Relaxed crystal structures

CaNiPN (P4/nmm), relaxed in r2SCAN:
{"group": "P4/nmm", "origin": 2, "cell": {"a": 3.64, "c": 8.117}, "sites": [["Ca", "2c", 0.25, 0.25, 0.3497], ["Ni", "2a", 0.75, 0.25, 0], ["P", "2c", 0.25, 0.25, 0.8433], ["N", "2c", 0.25, 0.25, 0.6414]]}

Ca2P (R-3m), relaxed in r2SCAN:
{"group": "R-3m", "cell": {"a": 4.214, "c": 20.553}, "sites": [["Ca", "6c", 0, 0, 0.2629], ["P", "3a", 0, 0, 0]]}

Ca3NiN (Pm-3m), relaxed in r2SCAN:
{"group": "Pm-3m", "cell": {"a": 4.778}, "sites": [["Ca", "3c", 0, 0.5, 0.5], ["Ni", "1a", 0, 0, 0], ["N", "1b", 0.5, 0.5, 0.5]]}

Ca3N (P-3m1), relaxed in r2SCAN:
{"group": "P-3m1", "cell": {"a": 3.658, "c": 9.637}, "sites": [["Ca", "2d", "1/3", "2/3", 0.1276], ["Ca", "1b", 0, 0, 0.5], ["N", "1a", 0, 0, 0]]}

Ca3N (P63/mcm), relaxed in r2SCAN:
{"group": "P6_3/mcm", "cell": {"a": 6.59, "c": 6.27}, "sites": [["Ca", "6g", 0.2761, 0, 0.25], ["N", "2b", 0, 0, 0]]}

Ca3N (C2/m), relaxed in r2SCAN:
{"group": "C2/m", "cell": {"a": 6.372, "b": 10.996, "c": 6.625, "beta": 108.9}, "sites": [["Ca", "4i", 0.2069, 0, 0.225], ["Ca", "8j", 0.2522, 0.3193, 0.2126], ["N", "4g", 0, 0.1659, 0]]}

Ca3N (R-3), relaxed in r2SCAN:
{"group": "R-3", "cell": {"a": 6.356, "c": 18.912}, "sites": [["Ca", "18f", 0.3637, -0.001, 0.0721], ["N", "6c", 0, 0, 0.3319]]}
